Relaxed surfaces of AgPd5Si (P4/mmm)

Miller indices refer to the conventional cell with roughly a = 3.9 Å, c = 6.8 Å. A slab's termination, or an adsorbate's site, needn't be the most stable one. Unless it was free, the lattice is the bulk crystal's, which may come from another functional.

A (112) slab (5 Ag, 25 Pd and 5 Si atoms), relaxed in r2SCAN+rVV10:
35
Lattice="5.5599 0 0 0 8.8457 0 0 0 23.4476" pbc="T T F"
Pd 1.398 2.878 7.238
Pd 4.161 2.878 7.238
Ag 0 5.364 7.361
Pd 2.78 5.381 7.424
Si 0 0.986 7.493
Pd 1.388 7.858 7.585
Pd 4.172 7.858 7.585
Pd 1.404 1.151 9.397
Pd 4.156 1.151 9.397
Pd 0 3.602 9.548
Si 2.78 8.019 9.544
Ag 2.78 3.616 9.56
Pd 1.391 6.07 9.75
Pd 4.168 6.07 9.75
Pd 1.391 8.238 11.532
Pd 4.169 8.238 11.532
Ag 0 1.856 11.724
Pd 2.78 1.856 11.724
Si 0 6.279 11.724
Pd 1.391 4.321 11.916
Pd 4.169 4.321 11.916
Pd 1.391 6.488 13.697
Pd 4.168 6.488 13.697
Pd 0 0.111 13.9
Ag 2.78 0.097 13.887
Si 2.78 4.539 13.904
Pd 1.404 2.562 14.051
Pd 4.156 2.562 14.051
Pd 1.388 4.7 15.863
Pd 4.172 4.7 15.863
Si 0 2.727 15.954
Pd 2.78 7.178 16.023
Ag 0 7.194 16.086
Pd 1.398 0.835 16.209
Pd 4.161 0.835 16.209

A (100) slab (4 Ag, 20 Pd and 4 Si atoms), relaxed in r2SCAN+rVV10 with the first 14 atoms held:
28
Lattice="3.9315 0 0 0 6.88 0 0 0 28.1602" pbc="T T F"
Ag 0 0 11.131
Pd 1.966 2.037 11.131
Pd 1.966 4.843 11.131
Pd 1.966 0 13.097
Pd 0 2.037 13.097
Si 1.966 3.44 13.097
Pd 0 4.843 13.097
Ag 0 0 15.063
Pd 1.966 2.037 15.063
Pd 1.966 4.843 15.063
Pd 1.966 0 17.029
Pd 0 2.037 17.029
Si 1.966 3.44 17.029
Pd 0 4.843 17.029
Ag 0 0 7.21
Pd 1.966 2.039 7.245
Pd 1.966 4.841 7.245
Si 1.966 3.44 9.143
Pd 1.966 0 9.166
Pd 0 2.038 9.166
Pd 0 4.842 9.166
Ag 0 0 19.018
Pd 1.966 2.023 18.994
Pd 1.966 4.857 18.994
Si 1.966 3.44 20.912
Pd 1.966 0 20.977
Pd 0 2.052 20.962
Pd 0 4.828 20.962

A (101) slab (8 Ag, 40 Pd and 8 Si atoms), relaxed in r2SCAN+rVV10:
56
Lattice="7.9241 0 0 0 7.863 0 0 0 28.0539" pbc="T T F"
Pd 7.051 5.897 7.345
Pd 4.144 1.966 7.948
Pd 4.255 5.897 7.972
Pd 0.854 3.956 8.263
Pd 0.854 7.838 8.263
Ag 6.005 0.058 8.838
Ag 6.005 3.873 8.838
Si 2.032 1.966 8.912
Si 2.06 5.897 8.898
Pd 3.273 0 9.62
Pd 3.273 3.931 9.62
Pd 7.753 1.966 9.894
Pd 7.766 5.897 9.948
Pd 5.018 1.966 10.604
Pd 5.034 5.897 10.603
Pd 2.262 1.966 11.309
Pd 2.28 5.897 11.31
Pd 6.777 0.012 11.626
Pd 6.777 3.92 11.626
Si 0.064 1.966 12.315
Ag 4.039 3.932 12.327
Si 0.063 5.897 12.326
Ag 4.039 7.862 12.327
Pd 1.291 0 13.004
Pd 1.291 3.932 13.004
Pd 5.793 1.966 13.33
Pd 5.792 5.897 13.329
Pd 3.047 1.966 14.025
Pd 3.048 5.897 14.029
Pd 0.304 1.966 14.725
Pd 0.302 5.897 14.723
Pd 4.804 0 15.05
Pd 4.804 3.931 15.05
Ag 2.056 0.001 15.727
Si 6.032 1.966 15.728
Ag 2.056 3.931 15.727
Si 6.032 5.897 15.739
Pd 7.242 3.943 16.428
Pd 7.242 7.851 16.428
Pd 3.816 1.966 16.744
Pd 3.833 5.897 16.745
Pd 1.061 1.966 17.451
Pd 1.077 5.897 17.45
Pd 6.254 1.966 18.105
Pd 6.266 5.897 18.16
Pd 2.822 0 18.434
Pd 2.822 3.932 18.434
Si 4.064 5.897 19.142
Si 4.035 1.966 19.156
Ag 0.09 3.99 19.216
Ag 0.09 7.805 19.216
Pd 5.241 0.025 19.791
Pd 5.241 3.907 19.791
Pd 1.84 1.966 20.081
Pd 1.951 5.897 20.106
Pd 6.968 1.966 20.708

A (001) slab (4 Ag, 20 Pd and 4 Si atoms), relaxed in r2SCAN+rVV10 with the first 10 atoms held:
28
Lattice="5.5599 0 0 0 5.5599 0 0 0 26.1227" pbc="T T F"
Ag 0 0 12.043
Pd 2.78 0 12.043
Pd 0 2.78 12.043
Ag 2.78 2.78 12.043
Pd 1.39 1.39 14.08
Pd 4.17 1.39 14.08
Pd 1.39 4.17 14.08
Pd 4.17 4.17 14.08
Si 2.78 0 15.483
Si 0 2.78 15.483
Pd 0.985 0.985 7.33
Pd 3.765 1.795 7.33
Pd 1.795 3.765 7.33
Pd 4.575 4.575 7.33
Si 2.78 0 8.581
Si 0 2.78 8.581
Pd 4.269 1.291 9.997
Pd 1.489 1.489 9.997
Pd 4.071 4.071 9.997
Pd 1.291 4.269 9.997
Pd 1.393 1.393 16.876
Pd 4.173 1.387 16.876
Pd 1.387 4.173 16.876
Pd 4.167 4.167 16.876
Ag 0 0 18.921
Pd 2.78 0 18.852
Pd 0 2.78 18.852
Ag 2.78 2.78 18.921

A (114) slab (8 Ag, 40 Pd and 8 Si atoms), relaxed in r2SCAN+rVV10:
56
Lattice="5.5599 0 0 0 13.0762 0 0 0 25.5618" pbc="T T F"
Pd 5.234 1.279 7.425
Ag 5.476 8.28 7.64
Pd 2.685 8.378 7.697
Si 2.806 1.976 7.862
Pd 1.286 3.694 8.102
Pd 4.129 3.807 8.146
Pd 2.848 12.782 8.136
Pd 4.14 10.492 8.619
Pd 1.31 10.601 8.554
Ag 2.681 5.985 8.998
Si 5.415 12.525 8.951
Pd 5.487 5.964 9.087
Pd 1.272 1.389 9.648
Pd 4.085 1.466 9.824
Pd 1.277 8.228 10.075
Pd 4.044 8.171 10.098
Si 2.667 10.142 10.498
Pd 2.672 3.668 10.571
Ag 5.489 3.663 10.619
Pd 1.266 12.08 10.924
Pd 4.051 12.078 10.929
Pd 1.317 5.896 11.564
Pd 4.085 5.859 11.572
Si 5.464 7.796 12.012
Ag 2.657 1.269 12.118
Pd 5.472 1.257 12.136
Pd 1.287 9.722 12.443
Pd 4.064 9.703 12.432
Pd 1.284 3.517 13.074
Pd 4.067 3.497 13.062
Pd 2.692 11.963 13.37
Ag 5.437 11.95 13.388
Si 2.684 5.423 13.494
Pd 4.097 7.324 13.941
Pd 1.305 7.361 13.934
Pd 1.271 1.141 14.577
Pd 4.046 1.139 14.582
Ag 2.709 9.556 14.886
Pd 5.452 9.551 14.935
Si 5.447 3.078 15.008
Pd 1.264 5.048 15.408
Pd 4.057 4.992 15.43
Pd 1.305 11.753 15.682
Pd 4.052 11.83 15.858
Pd 2.707 7.256 16.419
Ag 5.461 7.235 16.508
Si 2.635 0.694 16.555
Pd 1.36 2.728 16.887
Pd 4.09 2.619 16.952
Pd 0.068 0.438 17.37
Pd 1.349 9.413 17.36
Pd 4.066 9.526 17.404
Si 0.027 11.243 17.644
Pd 5.465 4.842 17.809
Ag 2.696 4.94 17.866
Pd 2.454 11.94 18.08

A (111) slab (8 Ag, 40 Pd and 8 Si atoms), relaxed in r2SCAN+rVV10:
56
Lattice="7.9241 0 0 4.0229 10.4131 0 0 0 24.71" pbc="T T F"
Si 1.868 0.703 7.54
Pd 7.685 1.451 7.969
Pd 4.806 9.156 7.988
Pd 6.76 4.042 8.087
Pd 5.806 6.597 8.122
Ag 10.03 9.669 8.434
Pd 5.016 1.897 8.487
Ag 4.037 4.501 8.499
Pd 3.061 7.07 8.552
Pd 2.315 2.4 8.98
Pd 9.213 4.963 9.023
Pd 8.275 7.515 8.996
Pd 7.362 10.133 8.954
Si 8.002 3.038 9.777
Si 6.094 8.184 9.784
Pd 6.769 1.066 10.531
Pd 5.786 3.648 10.597
Pd 4.805 6.27 10.628
Pd 3.861 8.849 10.557
Pd 9.038 9.313 11.027
Ag 4.027 1.512 11.053
Pd 3.04 4.117 11.081
Ag 9.985 6.707 11.09
Pd 6.305 9.787 11.541
Pd 1.292 1.97 11.562
Pd 8.23 4.569 11.616
Pd 7.269 7.167 11.593
Si 0.062 0.028 12.321
Si 6.033 5.224 12.389
Pd 5.79 0.683 13.094
Pd 4.803 3.282 13.148
Pd 10.773 8.498 13.117
Pd 3.813 5.878 13.169
Pd 3.056 1.136 13.629
Ag 8.057 8.958 13.62
Ag 2.068 3.74 13.657
Pd 9.004 6.352 13.684
Pd 8.234 1.604 14.113
Pd 5.313 9.396 14.082
Pd 7.25 4.186 14.179
Pd 6.257 6.816 14.153
Si 6.018 2.215 14.933
Si 4.024 7.482 14.926
Pd 4.807 0.289 15.687
Pd 3.78 2.852 15.73
Pd 9.768 8.15 15.714
Pd 2.756 5.532 15.756
Ag 2.058 0.751 16.211
Pd 9.003 3.356 16.223
Pd 7.057 8.595 16.158
Ag 8.012 5.996 16.276
Pd 7.259 1.21 16.623
Pd 4.312 9.068 16.588
Pd 6.334 3.801 16.741
Pd 5.312 6.51 16.722
Si 4.227 4.549 17.171

A (223) slab (9 Ag, 45 Pd and 9 Si atoms), relaxed in r2SCAN+rVV10 with the first 21 atoms held:
63
Lattice="5.5599 0 0 2.78 16.0901 0 0 0 24.6366" pbc="T T F"
Pd 1.39 6.905 10.766
Pd 4.17 6.905 10.766
Ag 2.78 4.443 10.899
Pd 5.56 4.443 10.899
Pd 1.39 1.98 11.032
Pd 4.17 1.98 11.032
Si 2.78 0.06 11.493
Pd 4.17 14.23 11.955
Pd 6.95 14.23 11.955
Pd 2.78 11.767 12.088
Ag 5.56 11.767 12.088
Pd 4.17 9.305 12.22
Pd 6.95 9.305 12.22
Si 5.56 7.385 12.682
Pd 1.39 5.464 13.143
Pd 4.17 5.464 13.143
Pd 2.78 3.002 13.276
Ag 5.56 3.002 13.276
Pd 1.39 0.539 13.409
Pd 4.17 0.539 13.409
Si 2.78 14.709 13.871
Pd 1.402 1.006 7.342
Pd 4.158 1.006 7.342
Ag 5.56 14.629 7.344
Pd 2.78 14.656 7.382
Pd 4.158 12.165 7.502
Pd 6.962 12.165 7.502
Si 5.56 10.335 8.011
Pd 4.17 8.397 8.373
Pd 6.949 8.397 8.373
Pd 2.78 5.946 8.549
Ag 5.56 5.919 8.488
Pd 1.411 3.479 8.645
Pd 4.149 3.479 8.645
Si 5.56 1.593 9.112
Pd 4.151 15.671 9.622
Pd 6.969 15.671 9.622
Ag 2.78 13.206 9.712
Pd 5.56 13.197 9.708
Pd 4.156 10.754 9.876
Pd 6.964 10.754 9.876
Si 2.78 8.811 10.292
Pd 4.158 12.776 14.292
Pd 6.962 12.776 14.292
Ag 2.78 10.334 14.457
Pd 5.56 10.339 14.475
Pd 1.4 7.876 14.579
Pd 4.16 7.876 14.579
Si 2.78 5.924 15.041
Pd 1.411 3.934 15.539
Pd 4.149 3.934 15.539
Pd 5.56 1.488 15.649
Ag 2.78 1.485 15.695
Pd 4.166 15.127 15.799
Pd 6.954 15.127 15.799
Si 5.56 13.209 16.16
Pd 4.159 11.392 16.673
Pd 6.961 11.392 16.673
Pd 2.78 8.939 16.808
Pd 1.413 6.493 16.933
Pd 4.147 6.493 16.933
Ag 5.56 8.939 16.864
Si 5.56 4.698 17.161

A (213) slab (16 Ag, 80 Pd and 16 Si atoms), relaxed in r2SCAN+rVV10:
112
Lattice="8.791 0 0 -3.5164 17.3385 0 0 0 25.5626" pbc="T T F"
Pd 7.989 1.537 7.329
Pd -1.721 13.008 7.417
Pd 0.023 4.262 7.453
Ag 1.802 2.124 7.898
Pd -0.851 8.047 7.856
Ag -0.022 10.783 7.9
Pd -2.61 16.774 7.861
Si 0.85 6.385 8.029
Si -0.9 15.089 8.024
Pd 2.645 4.855 8.118
Pd 0.883 13.52 8.119
Pd 1.782 8.59 8.417
Pd 0.047 17.262 8.414
Pd 4.391 2.647 8.598
Pd 2.602 11.304 8.606
Pd 3.491 14.042 8.748
Pd 5.249 5.388 8.753
Pd 6.164 0.492 9.081
Pd 4.384 9.145 9.078
Ag 5.238 11.836 9.184
Ag 6.985 3.206 9.253
Si 6.131 7.518 9.302
Si 4.372 16.196 9.274
Pd -0.928 5.839 9.513
Pd -2.694 14.509 9.48
Pd -1.81 9.726 9.812
Pd -0.04 1.059 9.884
Pd 0.871 3.739 10.009
Pd -0.91 12.396 9.979
Pd 1.749 6.426 10.211
Pd -0.018 15.091 10.207
Pd 2.649 1.584 10.524
Pd 0.865 10.247 10.515
Ag 3.525 4.268 10.686
Si 2.643 8.625 10.663
Ag 1.754 12.935 10.685
Si 0.885 17.285 10.664
Pd 4.384 6.967 10.843
Pd 2.624 15.632 10.828
Pd 5.29 2.115 11.213
Pd 3.529 10.786 11.205
Pd 6.14 4.81 11.396
Pd 4.386 13.456 11.364
Pd 5.286 16.154 11.535
Pd 7.042 7.511 11.555
Pd 6.154 11.326 11.913
Pd 7.919 2.685 11.956
Si 0.884 1.017 12.09
Ag -0.004 5.357 12.124
Si -0.886 9.69 12.078
Ag -1.765 14.004 12.099
Pd -0.876 16.719 12.248
Pd 0.887 8.062 12.255
Pd 1.764 3.196 12.631
Pd -0.001 11.859 12.626
Pd 2.64 5.887 12.783
Pd 0.876 14.549 12.78
Pd 3.517 8.577 12.936
Pd 1.752 17.24 12.932
Pd 4.392 3.717 13.314
Pd 2.63 12.374 13.308
Ag 3.521 15.08 13.439
Si 6.149 2.081 13.473
Ag 5.282 6.433 13.463
Si 4.402 10.746 13.485
Pd 7.905 0.413 13.607
Pd 6.153 9.11 13.65
Pd 7.021 4.282 14.028
Pd 5.266 12.925 14.008
Pd -0.87 6.98 14.198
Pd -2.624 15.626 14.166
Pd 1.743 0.983 14.35
Pd -0.013 9.651 14.357
Pd 0.892 4.804 14.735
Pd -0.868 13.47 14.72
Si 2.632 3.151 14.899
Ag 1.762 7.502 14.877
Si 0.873 11.811 14.9
Ag -0.008 16.169 14.877
Pd 4.383 1.514 15.039
Pd 2.651 10.19 15.047
Pd 3.534 5.345 15.355
Pd 1.768 14.01 15.352
Pd 4.427 8.041 15.584
Pd 2.645 16.697 15.554
Pd 7.072 2.039 15.679
Pd 5.326 10.71 15.751
Pd 4.445 14.598 16.05
Pd 6.21 5.927 16.082
Si -0.855 4.24 16.289
Si -2.615 12.919 16.26
Ag -3.469 17.23 16.309
Ag -1.722 8.6 16.379
Pd 0.869 2.606 16.482
Pd -0.868 11.292 16.485
Pd 0.026 6.394 16.815
Pd -1.732 15.049 16.809
Pd 2.642 0.451 16.965
Pd 0.914 9.132 16.956
Pd 3.469 3.175 17.148
Pd 1.735 11.846 17.146
Pd 2.633 6.916 17.444
Pd 0.872 15.581 17.445
Si 4.417 5.348 17.538
Si 2.666 14.051 17.533
Ag 5.231 0.974 17.664
Pd 6.127 3.663 17.702
Ag 3.538 9.654 17.662
Pd 4.367 12.39 17.707
Pd 5.237 7.429 18.146
Pd 3.493 16.175 18.11
Pd 7.835 1.561 18.233

A (214) slab (9 Ag, 45 Pd and 9 Si atoms), relaxed in r2SCAN+rVV10 with the first 23 atoms held:
63
Lattice="8.791 0 0 3.5164 9.8384 0 0 0 25.2388" pbc="T T F"
Pd 7.912 6.452 10.662
Ag 7.033 3.77 10.889
Pd 6.154 1.089 11.115
Pd 10.549 7.08 11.276
Pd 9.67 4.399 11.503
Si 11.428 9.318 11.503
Pd 8.791 1.717 11.73
Pd 4.396 7.709 11.891
Ag 3.516 5.027 12.118
Pd 2.637 2.346 12.345
Pd 7.033 8.337 12.506
Si 4.396 0.736 12.733
Pd 6.154 5.656 12.733
Pd 5.275 2.974 12.96
Pd 9.67 8.966 13.121
Ag 8.791 6.284 13.348
Pd 7.912 3.603 13.574
Pd 3.516 9.594 13.736
Si 0.879 1.993 13.962
Pd 2.637 6.913 13.962
Pd 1.758 4.231 14.189
Pd 2.637 0.384 14.35
Ag 5.275 7.541 14.577
Ag 3.55 9.769 7.304
Pd 3.524 3.293 7.648
Pd 2.693 7.104 7.579
Pd 2.667 0.561 7.881
Si 4.374 5.469 7.951
Pd 5.348 7.687 8.04
Pd 6.152 3.963 8.242
Ag 5.296 1.245 8.363
Pd 7.932 8.388 8.646
Pd 8.756 4.6 8.811
Pd 7.882 1.9 9.018
Si 9.655 6.784 9.05
Pd 10.517 9.056 9.27
Pd 2.586 5.128 9.481
Ag 1.701 2.497 9.596
Pd 4.396 9.662 9.896
Pd 5.275 5.813 10.103
Pd 4.387 3.124 10.262
Si 6.167 8.066 10.26
Pd 3.515 0.463 10.504
Pd 4.414 4.869 14.801
Pd 5.31 1.009 14.955
Si 6.155 3.235 15.206
Pd 7.925 8.187 15.198
Pd 7.052 5.501 15.358
Pd 7.955 1.692 15.666
Ag 10.614 8.838 15.867
Pd 9.731 6.2 15.985
Pd 1.788 2.238 16.174
Si 2.655 4.539 16.409
Pd 4.428 9.433 16.413
Pd 3.554 6.724 16.648
Pd 4.335 2.903 16.781
Ag 3.503 0.228 17.076
Pd 6.145 7.367 17.222
Pd 6.837 3.705 17.427
Si 7.926 5.894 17.507
Pd 6.116 0.963 17.561
Pd 9.505 4.149 17.74
Pd 8.788 8.051 17.811

A (213) slab (8 Ag, 40 Pd and 8 Si atoms), relaxed in r2SCAN+rVV10 with the first 21 atoms held:
56
Lattice="8.8457 0 0 1.7473 8.6156 0 0 0 25.4068" pbc="T T F"
Si 0.928 4.297 10.688
Ag 5.351 4.297 10.688
Pd 2.893 5.692 10.844
Pd 7.809 5.592 11.23
Pd 5.351 6.988 11.386
Pd 2.893 8.383 11.542
Pd 7.809 8.283 11.928
Ag 3.604 1.063 12.084
Si 8.027 1.063 12.084
Pd 1.146 2.459 12.239
Pd 6.062 2.359 12.626
Pd 3.604 3.754 12.781
Pd 1.146 5.15 12.937
Pd 6.062 5.05 13.323
Ag 3.604 6.445 13.479
Si 8.027 6.445 13.479
Pd 9.991 7.841 13.635
Pd 6.062 7.741 14.021
Pd 1.856 0.521 14.177
Pd 8.244 1.916 14.332
Pd 4.315 1.816 14.719
Pd 8.935 8.125 7.328
Pd 4.681 0.873 7.441
Pd 0.743 0.778 7.846
Ag 7.132 2.188 7.886
Si 2.751 2.102 8.008
Pd 4.615 3.557 8.104
Pd 0.795 3.472 8.426
Pd 7.121 4.822 8.605
Pd 4.601 6.21 8.754
Pd 9.581 6.132 9.103
Ag 7.089 7.479 9.246
Si 2.677 7.505 9.267
Pd 2.924 0.251 9.477
Pd 7.808 0.182 9.866
Pd 5.36 1.594 9.989
Pd 2.904 2.994 10.193
Pd 7.821 2.909 10.525
Ag 1.846 3.209 14.87
Si 6.29 3.198 14.891
Pd 8.233 4.621 15.037
Pd 4.307 4.501 15.361
Pd 1.845 5.928 15.579
Pd 8.257 7.346 15.739
Pd 4.267 7.256 16.065
Si 4.508 0.006 16.269
Ag 0.081 0.018 16.355
Pd 6.464 1.386 16.464
Pd 2.58 1.293 16.807
Pd 8.924 2.705 16.944
Pd 6.442 4.046 17.138
Pd 2.581 3.952 17.443
Si 4.479 5.381 17.53
Ag 8.938 5.386 17.656
Pd 6.431 6.737 17.703
Pd 2.614 6.613 18.139

A (102) slab (8 Ag, 40 Pd and 8 Si atoms), relaxed in r2SCAN+rVV10:
56
Lattice="3.9315 0 0 0 20.896 0 0 0 24.7555" pbc="T T F"
Ag 0 0.066 7.273
Pd 0 2.892 7.547
Pd 0 13.334 7.601
Pd 1.966 6.142 8.31
Pd 1.966 16.6 8.28
Si 1.966 3.795 8.538
Si 1.966 14.255 8.545
Pd 1.966 19.452 8.503
Pd 1.966 9.018 8.561
Pd 1.966 1.375 8.742
Pd 1.966 11.802 8.749
Pd 0 4.726 9.595
Pd 0 15.192 9.584
Ag 0 7.52 9.737
Ag 0 17.973 9.714
Pd 0 10.307 9.989
Pd 0 20.766 10.039
Pd 1.966 3.212 10.875
Pd 1.966 13.65 10.857
Si 1.966 0.799 11.089
Pd 1.966 6.038 11.092
Si 1.966 11.227 11.061
Pd 1.966 16.492 11.074
Pd 1.966 8.835 11.329
Pd 1.966 19.283 11.325
Pd 0 1.712 12.142
Pd 0 12.153 12.119
Ag 0 4.535 12.387
Ag 0 14.974 12.369
Pd 0 7.356 12.636
Pd 0 17.797 12.614
Pd 1.966 0.226 13.431
Pd 1.966 10.674 13.426
Pd 1.966 3.017 13.682
Si 1.966 8.282 13.694
Pd 1.966 13.471 13.664
Si 1.966 18.71 13.667
Pd 1.966 5.859 13.898
Pd 1.966 16.297 13.88
Pd 0 19.639 14.716
Pd 0 9.202 14.766
Ag 0 1.536 15.041
Ag 0 11.989 15.018
Pd 0 4.317 15.171
Pd 0 14.783 15.161
Pd 1.966 7.707 16.007
Pd 1.966 18.134 16.013
Si 1.966 5.254 16.211
Pd 1.966 10.491 16.194
Si 1.966 15.714 16.218
Pd 1.966 0.057 16.253
Pd 1.966 13.367 16.446
Pd 1.966 2.909 16.475
Pd 0 6.175 17.155
Pd 0 16.617 17.208
Ag 0 19.443 17.482

A (312) slab (9 Ag, 45 Pd and 9 Si atoms), relaxed in r2SCAN+rVV10:
63
Lattice="8.8457 0 0 1.8564 10.2817 0 0 0 23.9695" pbc="T T F"
Pd 6.12 9.401 7.277
Pd 8.792 1.516 7.374
Pd 0.909 4.363 7.361
Ag 5.351 6.665 7.355
Si 9.716 6.65 7.473
Pd 9.952 9.025 7.485
Pd 4.461 4.035 7.558
Pd 2.421 2.337 8.354
Pd 7.125 4.788 8.361
Pd 7.768 7.517 8.363
Ag 3.585 9.919 8.367
Pd 6.34 2.072 8.489
Pd 2.903 7.123 8.516
Si 8.023 9.971 8.483
Pd 4.188 0.598 9.54
Si 4.394 2.995 9.606
Ag 8.839 3.016 9.635
Pd 9.527 5.774 9.644
Pd 8.107 0.295 9.749
Pd 5.325 8.17 9.651
Pd 4.656 5.435 9.828
Pd 2.454 3.927 10.688
Pd 7.803 9.071 10.724
Pd 1.748 1.165 10.786
Ag 7.079 6.331 10.828
Pd 6.391 3.584 10.88
Si 2.682 6.328 10.854
Pd 2.866 8.721 10.869
Pd 4.216 2.092 11.845
Pd 9.549 7.257 11.905
Pd 8.846 4.51 11.985
Ag 5.351 9.651 11.985
Si 9.774 9.651 11.985
Pd 8.142 1.763 12.065
Pd 4.629 6.927 12.124
Pd 5.98 0.298 13.1
Ag 1.767 2.689 13.142
Si 6.164 2.692 13.116
Pd 2.454 5.436 13.09
Pd 7.097 7.855 13.183
Pd 2.899 10.231 13.245
Pd 6.391 5.092 13.281
Pd 4.189 3.585 14.141
Pd 9.584 8.724 14.221
Pd 3.521 0.85 14.319
Pd 8.165 3.246 14.325
Ag 8.853 6.004 14.334
Si 4.452 6.025 14.363
Pd 4.658 8.422 14.43
Pd 5.942 1.897 15.454
Pd 2.506 6.948 15.481
Si 2.679 9.331 15.487
Pd 1.078 1.503 15.607
Pd 1.721 4.231 15.608
Pd 6.424 6.683 15.616
Ag 7.117 9.382 15.602
Pd 4.385 4.985 16.412
Si 7.976 2.37 16.497
Pd 9.596 10.276 16.484
Ag 3.495 2.355 16.615
Pd 7.937 4.656 16.608
Pd 8.899 7.504 16.595
Pd 4.582 9.9 16.692
